Relaxed crystal structures

Zr4CoBe (I422), relaxed in r2SCAN:
{"group": "I422", "cell": {"a": 6.523, "c": 5.084}, "sites": [["Zr", "8j", 0.1642, 0.6642, 0.25], ["Co", "2a", 0, 0, 0], ["Be", "2b", 0, 0, 0.5]]}

Zr2P (I4/mcm), relaxed in r2SCAN:
{"group": "I4/mcm", "cell": {"a": 6.424, "c": 5.381}, "sites": [["Zr", "8h", 0.1616, 0.6616, 0], ["P", "4a", 0, 0, 0.25]]}

Ta4CoP (P4/mcc), relaxed in r2SCAN:
{"group": "P4/mcc", "cell": {"a": 6.107, "c": 4.97}, "sites": [["Ta", "8m", 0.1567, 0.6681, 0], ["Co", "2a", 0, 0, 0.25], ["P", "2c", 0.5, 0.5, 0.25]]}

Zr4CoP (I422), relaxed in r2SCAN:
{"group": "I422", "cell": {"a": 6.421, "c": 5.385}, "sites": [["Zr", "8j", 0.1632, 0.6632, 0.25], ["Co", "2a", 0, 0, 0], ["P", "2b", 0, 0, 0.5]]}

ReCoBe4 (F-43m), relaxed in r2SCAN:
{"group": "F-43m", "cell": {"a": 6.03}, "sites": [["Re", "4a", 0, 0, 0], ["Co", "4c", 0.25, 0.25, 0.25], ["Be", "16e", 0.6261, 0.6261, 0.6261]]}

ReCoBe4 (F-43m), relaxed in PBE:
{"group": "F-43m", "cell": {"a": 6.037}, "sites": [["Re", "4a", 0, 0, 0], ["Co", "4c", 0.25, 0.25, 0.25], ["Be", "16e", 0.627, 0.627, 0.627]]}

CoOsBe4 (P321), relaxed in r2SCAN:
{"group": "P321", "cell": {"a": 6.56, "c": 4.793}, "sites": [["Os", "1a", 0, 0, 0], ["Co", "1b", 0, 0, 0.5], ["Os", "2d", "1/3", "2/3", 0.2497], ["Co", "2d", "1/3", "2/3", 0.7569], ["Be", "3e", 0.6323, 0, 0], ["Be", "3f", 0.6385, 0, 0.5], ["Be", "6g", 0.3164, 0.0125, 0.2505]]}

CoOsBe4 (Imm2), relaxed in r2SCAN:
{"group": "Imm2", "cell": {"a": 5.465, "b": 10.117, "c": 5.943}, "sites": [["Co", "2a", 0, 0, 0], ["Co", "4d", 0, 0.197, 0.4812], ["Os", "2b", 0, 0.5, 0.5445], ["Os", "4d", 0, 0.3122, 0.9449], ["Be", "2a", 0, 0, 0.6512], ["Be", "2b", 0, 0.5, 0.1474], ["Be", "4c", 0.2239, 0, 0.3672], ["Be", "8e", 0.223, 0.1643, 0.1501], ["Be", "8e", 0.2334, 0.3569, 0.2926]]}

CoBe4C (Cmcm), relaxed in r2SCAN:
{"group": "Cmcm", "cell": {"a": 3.036, "b": 19.73, "c": 3.061}, "sites": [["Be", "4c", 0, 0.2501, 0.25], ["C", "4c", 0, 0.8046, 0.25], ["Be", "4c", 0, 0.1399, 0.25], ["Be", "4c", 0, 0.36, 0.25], ["Co", "4c", 0, 0.5523, 0.25], ["Be", "4c", 0, 0.9602, 0.25]]}

CoBe4C (Cmcm), relaxed in PBE:
{"group": "Cmcm", "cell": {"a": 3.037, "b": 19.846, "c": 3.062}, "sites": [["Be", "4c", 0, 0.2501, 0.25], ["C", "4c", 0, 0.8044, 0.25], ["Be", "4c", 0, 0.1404, 0.25], ["Be", "4c", 0, 0.3596, 0.25], ["Co", "4c", 0, 0.5532, 0.25], ["Be", "4c", 0, 0.9604, 0.25]]}

CoBe4N (C2/m), relaxed in r2SCAN:
{"group": "C2/m", "cell": {"a": 19.457, "b": 2.888, "c": 3.363, "beta": 96.71}, "sites": [["Co", "4i", 0.0542, 0, 0.2941], ["Be", "4i", 0.1277, 0, 0.8449], ["Be", "4i", 0.2517, 0, 0.7583], ["Be", "4i", 0.3677, 0, 0.6093], ["Be", "4i", 0.463, 0, 0.2225], ["N", "4i", 0.2941, 0, 0.2766]]}
